Relaxed structures from a DFT study of gaseous GeH3I; name: iodogermane

They can include metastable forms and fragments. An ion may have rearranged or come apart. Learned potentials proposed many of the starting structures.

The cation of GeH3I (1 Ge, 3 H and 1 I atoms, charge +1, doublet), relaxed in ωB97X-D3(BJ):
5
pbc="F F F"
Ge -0.229 0.295 0.06
H -1.597 -0.36 0.067
H 0.385 0.621 1.414
H 0.117 1.219 -1.092
I 1.324 -1.776 -0.449

The anion of GeH3I (1 Ge, 3 H and 1 I atoms, charge -1, doublet), relaxed in ωB97X-D3(BJ):
5
pbc="F F F"
Ge -0.041 0.28 -0.141
H -1.493 -0.27 0.013
H 0.372 0.657 1.315
H -0.284 1.705 -0.81
I 1.446 -2.372 -0.378
